Relaxed crystal structures

TiTe (P63/mmc), relaxed in r2SCAN+rVV10:
{"group": "P6_3/mmc", "cell": {"a": 3.68, "c": 7.181}, "sites": [["Ti", "2a", 0, 0, 0], ["Te", "2c", "1/3", "2/3", 0.25]]}

ZrTe (P4/nmm), relaxed in r2SCAN+rVV10:
{"group": "P4/nmm", "origin": 2, "cell": {"a": 3.788, "c": 7.05}, "sites": [["Zr", "2c", 0.25, 0.25, 0.1295], ["Te", "2c", 0.25, 0.25, 0.6986]]}

TiTe (P4/nmm), relaxed in r2SCAN+rVV10:
{"group": "P4/nmm", "origin": 2, "cell": {"a": 3.57, "c": 7.094}, "sites": [["Ti", "2c", 0.25, 0.25, 0.1131], ["Te", "2c", 0.25, 0.25, 0.7137]]}

TiTe (P4/nmm), relaxed in PBEsol:
{"group": "P4/nmm", "origin": 2, "cell": {"a": 3.538, "c": 6.854}, "sites": [["Ti", "2c", 0.25, 0.25, 0.1162], ["Te", "2c", 0.25, 0.25, 0.7054]]}

Hf2TeSe (P4mm), relaxed in r2SCAN+rVV10:
{"group": "P4mm", "cell": {"a": 3.618, "c": 6.652}, "sites": [["Hf", "1a", 0, 0, 0.127], ["Hf", "1b", 0.5, 0.5, 0.8357], ["Te", "1a", 0, 0, 0.6208], ["Se", "1b", 0.5, 0.5, 0.2572]]}
